Relaxed structures from a DFT study of the step BH3(g) → BH2* + H* (at an adatom and the nearest rest atom (bare Si and bare Si)) on clean Si(111)-2×2 with adatoms

They can include metastable forms, forms that only their symmetry keeps from distorting, and reference structures, such as a clean host or a free molecule. Many lattices were held, and may come from another functional. Learned potentials proposed many of the starting structures, and made any amorphous part.

A slab (1 B, 15 H and 99 Si atoms), relaxed in r2SCAN+rVV10 with the first 36 atoms held:
115
Lattice="13.3149 0 0 6.6575 11.5311 0 0 0 25" pbc="T T F"
H 0 0 4.75
H 6.657 0 4.75
H 3.329 1.922 4.75
H 9.986 1.922 4.75
H 6.658 3.844 4.75
H 13.315 3.844 4.75
H 3.329 5.766 4.75
H 9.986 5.766 4.75
H 6.657 7.687 4.75
H 13.315 7.687 4.75
H 9.986 9.609 4.75
H 16.644 9.609 4.75
Si 0 0 6.24
Si 6.657 0 6.24
Si 3.329 1.922 6.24
Si 9.986 1.922 6.24
Si 6.658 3.844 6.24
Si 13.315 3.844 6.24
Si 3.329 5.766 6.24
Si 9.986 5.766 6.24
Si 6.657 7.687 6.24
Si 13.315 7.687 6.24
Si 9.986 9.609 6.24
Si 16.644 9.609 6.24
Si 2.219 0 7.025
Si 8.877 0 7.025
Si 5.548 1.922 7.025
Si 12.205 1.922 7.025
Si 2.219 3.844 7.025
Si 8.877 3.844 7.025
Si 5.548 5.766 7.025
Si 12.205 5.766 7.025
Si 8.877 7.687 7.025
Si 15.534 7.687 7.025
Si 5.548 9.609 7.025
Si 12.205 9.609 7.025
Si 5.543 1.922 9.332
Si 12.207 5.77 9.333
Si 5.55 9.605 9.333
Si 2.214 0.005 9.388
Si 12.209 1.922 9.385
Si 8.876 3.849 9.384
Si 15.528 3.839 9.388
Si 5.555 5.768 9.387
Si 8.873 7.684 9.388
Si 15.531 7.691 9.387
Si 12.212 9.607 9.387
Si 15.533 11.525 9.384
Si 4.449 0.019 10.139
Si 7.733 1.922 10.127
Si 4.449 3.824 10.139
Si 11.114 3.875 10.135
Si 14.399 5.765 10.148
Si 4.449 7.709 10.147
Si 11.107 7.666 10.147
Si 7.741 9.609 10.149
Si 17.772 11.5 10.135
Si 14.422 1.922 10.205
Si 7.769 5.766 10.203
Si 14.426 9.609 10.202
Si 4.481 0.053 12.494
Si 7.708 1.922 12.466
Si 4.481 3.79 12.493
Si 11.13 3.905 12.475
Si 14.341 5.757 12.505
Si 11.128 7.613 12.503
Si 17.786 7.761 12.503
Si 7.684 9.618 12.506
Si 17.787 11.469 12.475
Si 14.405 1.922 12.581
Si 7.775 5.776 12.576
Si 14.433 9.598 12.576
Si 9.992 1.922 12.897
Si 16.638 5.772 12.926
Si 9.981 9.602 12.927
Si 13.305 0.01 13.419
Si 3.316 1.922 13.356
Si 13.306 3.834 13.419
Si 6.676 3.852 13.374
Si 9.98 5.753 13.415
Si 6.657 7.682 13.404
Si 13.315 7.693 13.404
Si 16.638 9.621 13.415
Si 13.334 11.522 13.373
Si 9.983 1.924 15.129
Si 16.624 5.781 15.202
Si 9.966 9.601 15.203
Si 6.679 0.011 15.769
Si 3.343 1.924 15.757
Si 6.678 3.833 15.77
Si 13.197 3.937 15.825
Si 10.12 5.736 15.82
Si 13.236 7.552 15.809
Si 6.58 7.823 15.809
Si 16.777 9.642 15.82
Si 19.853 11.438 15.826
Si 15.546 3.969 16.334
Si 5.418 5.789 16.332
Si 15.582 7.618 16.318
Si 8.925 7.759 16.317
Si 12.075 9.586 16.333
Si 8.887 11.41 16.334
Si 9.007 0.177 16.384
Si 11.986 1.922 16.386
Si 9.006 3.669 16.384
Si 5.578 1.922 16.532
Si 12.198 5.762 16.919
Si 18.854 9.613 16.919
Si 16.625 5.785 17.61
Si 9.967 9.591 17.61
Si 9.984 1.923 17.803
B 4.99 1.914 18.42
H 4.759 0.882 18.974
H 4.746 2.94 18.981
H 9.967 1.923 19.299

A slab (1 B, 15 H and 99 Si atoms), relaxed in rev-vdW-DF2 with the first 36 atoms held:
115
Lattice="13.3149 0 0 6.6575 11.5311 0 0 0 25" pbc="T T F"
H 0 0 4.75
H 6.657 0 4.75
H 3.329 1.922 4.75
H 9.986 1.922 4.75
H 6.658 3.844 4.75
H 13.315 3.844 4.75
H 3.329 5.766 4.75
H 9.986 5.766 4.75
H 6.657 7.687 4.75
H 13.315 7.687 4.75
H 9.986 9.609 4.75
H 16.644 9.609 4.75
Si 0 0 6.24
Si 6.657 0 6.24
Si 3.329 1.922 6.24
Si 9.986 1.922 6.24
Si 6.658 3.844 6.24
Si 13.315 3.844 6.24
Si 3.329 5.766 6.24
Si 9.986 5.766 6.24
Si 6.657 7.687 6.24
Si 13.315 7.687 6.24
Si 9.986 9.609 6.24
Si 16.644 9.609 6.24
Si 2.219 0 7.025
Si 8.877 0 7.025
Si 5.548 1.922 7.025
Si 12.205 1.922 7.025
Si 2.219 3.844 7.025
Si 8.877 3.844 7.025
Si 5.548 5.766 7.025
Si 12.205 5.766 7.025
Si 8.877 7.687 7.025
Si 15.534 7.687 7.025
Si 5.548 9.609 7.025
Si 12.205 9.609 7.025
Si 5.542 1.922 9.34
Si 12.207 5.771 9.34
Si 5.55 9.604 9.34
Si 2.213 0.006 9.399
Si 12.209 1.922 9.395
Si 8.876 3.85 9.395
Si 15.528 3.838 9.399
Si 5.556 5.768 9.398
Si 8.873 7.684 9.398
Si 15.531 7.691 9.398
Si 12.213 9.606 9.398
Si 15.534 11.525 9.395
Si 7.731 1.922 10.146
Si 4.45 0.019 10.159
Si 14.421 1.922 10.228
Si 4.45 3.824 10.158
Si 11.115 3.877 10.153
Si 7.77 5.766 10.225
Si 14.398 5.765 10.169
Si 4.45 7.709 10.167
Si 11.107 7.665 10.167
Si 7.74 9.61 10.169
Si 14.427 9.608 10.225
Si 17.773 11.498 10.153
Si 4.484 0.057 12.524
Si 7.703 1.923 12.493
Si 4.484 3.788 12.523
Si 11.133 3.911 12.502
Si 14.334 5.757 12.536
Si 11.132 7.607 12.533
Si 17.788 7.768 12.533
Si 7.677 9.619 12.536
Si 17.791 11.465 12.502
Si 14.402 1.923 12.616
Si 7.777 5.779 12.61
Si 14.435 9.598 12.609
Si 9.992 1.922 12.916
Si 16.638 5.773 12.947
Si 9.98 9.601 12.948
Si 3.316 1.922 13.397
Si 6.679 3.854 13.416
Si 6.657 7.683 13.45
Si 13.315 7.693 13.449
Si 13.337 11.522 13.416
Si 13.303 0.01 13.467
Si 13.303 3.835 13.466
Si 9.982 5.753 13.461
Si 16.639 9.623 13.462
Si 9.983 1.925 15.159
Si 16.622 5.784 15.241
Si 9.963 9.6 15.241
Si 6.682 0.009 15.818
Si 3.342 1.925 15.804
Si 6.68 3.837 15.818
Si 13.188 3.946 15.881
Si 10.131 5.735 15.874
Si 13.229 7.542 15.861
Si 6.574 7.835 15.862
Si 16.789 9.645 15.875
Si 19.843 11.432 15.882
Si 9.011 0.179 16.437
Si 11.983 1.923 16.439
Si 9.009 3.669 16.436
Si 15.542 3.97 16.383
Si 5.417 5.794 16.382
Si 15.579 7.624 16.365
Si 8.922 7.755 16.366
Si 12.075 9.583 16.382
Si 8.882 11.41 16.383
Si 5.582 1.923 16.591
Si 12.197 5.763 17.025
Si 18.855 9.613 17.025
Si 16.622 5.788 17.692
Si 9.965 9.59 17.692
Si 9.982 1.924 17.882
B 4.986 1.916 18.48
H 4.752 0.876 19.036
H 4.741 2.95 19.043
H 9.965 1.925 19.393

A slab (1 B, 15 H and 99 Si atoms), relaxed in PBEsol with the first 36 atoms held:
115
Lattice="13.3149 0 0 6.6575 11.5311 0 0 0 25" pbc="T T F"
H 0 0 4.75
H 6.657 0 4.75
H 3.329 1.922 4.75
H 9.986 1.922 4.75
H 6.658 3.844 4.75
H 13.315 3.844 4.75
H 3.329 5.766 4.75
H 9.986 5.766 4.75
H 6.657 7.687 4.75
H 13.315 7.687 4.75
H 9.986 9.609 4.75
H 16.644 9.609 4.75
Si 0 0 6.24
Si 6.657 0 6.24
Si 3.329 1.922 6.24
Si 9.986 1.922 6.24
Si 6.658 3.844 6.24
Si 13.315 3.844 6.24
Si 3.329 5.766 6.24
Si 9.986 5.766 6.24
Si 6.657 7.687 6.24
Si 13.315 7.687 6.24
Si 9.986 9.609 6.24
Si 16.644 9.609 6.24
Si 2.219 0 7.025
Si 8.877 0 7.025
Si 5.548 1.922 7.025
Si 12.205 1.922 7.025
Si 2.219 3.844 7.025
Si 8.877 3.844 7.025
Si 5.548 5.766 7.025
Si 12.205 5.766 7.025
Si 8.877 7.687 7.025
Si 15.534 7.687 7.025
Si 5.548 9.609 7.025
Si 12.205 9.609 7.025
Si 5.543 1.921 9.331
Si 12.211 5.771 9.329
Si 5.552 9.604 9.329
Si 2.216 0.006 9.391
Si 12.219 1.922 9.391
Si 2.216 3.837 9.391
Si 8.879 3.849 9.385
Si 5.557 5.765 9.39
Si 8.876 7.686 9.387
Si 15.534 7.689 9.386
Si 12.214 9.609 9.39
Si 15.536 11.526 9.385
Si 4.451 0.022 10.147
Si 7.732 1.922 10.126
Si 4.451 3.821 10.147
Si 11.12 3.876 10.132
Si 14.4 5.764 10.149
Si 4.453 7.709 10.145
Si 11.11 7.665 10.145
Si 7.742 9.611 10.15
Si 17.777 11.498 10.132
Si 1.118 1.922 10.225
Si 7.773 5.768 10.2
Si 14.431 9.606 10.2
Si 4.49 0.059 12.507
Si 7.705 1.923 12.465
Si 4.49 3.783 12.507
Si 11.141 3.914 12.471
Si 14.335 5.756 12.507
Si 11.138 7.602 12.5
Si 17.794 7.77 12.501
Si 7.677 9.62 12.507
Si 17.798 11.459 12.471
Si 1.11 1.923 12.612
Si 7.785 5.784 12.572
Si 14.442 9.592 12.571
Si 9.999 1.921 12.847
Si 16.642 5.773 12.886
Si 9.985 9.597 12.886
Si 13.308 0.012 13.434
Si 3.34 1.921 13.414
Si 13.309 3.833 13.434
Si 6.689 3.863 13.372
Si 9.985 5.752 13.423
Si 6.661 7.681 13.412
Si 13.319 7.695 13.412
Si 16.641 9.621 13.423
Si 13.347 11.513 13.37
Si 9.978 1.927 15.086
Si 16.603 5.798 15.169
Si 9.944 9.596 15.169
Si 3.326 1.927 15.835
Si 6.682 3.865 15.758
Si 13.168 3.952 15.831
Si 10.128 5.742 15.82
Si 13.218 7.545 15.808
Si 6.565 7.834 15.809
Si 16.785 9.642 15.821
Si 19.822 11.429 15.831
Si 13.342 11.515 15.757
Si 15.518 3.991 16.309
Si 5.391 5.803 16.319
Si 15.567 7.629 16.304
Si 8.913 7.755 16.303
Si 12.048 9.578 16.318
Si 8.857 11.394 16.311
Si 9.016 0.183 16.363
Si 11.968 1.925 16.374
Si 9.014 3.669 16.363
Si 5.669 1.924 16.53
Si 12.188 5.77 16.962
Si 18.845 9.608 16.961
Si 16.597 5.797 17.603
Si 9.94 9.584 17.602
Si 9.973 1.927 17.794
B 4.485 1.919 18.057
H 4.114 0.868 18.519
H 4.107 2.967 18.522
H 9.956 1.928 19.305
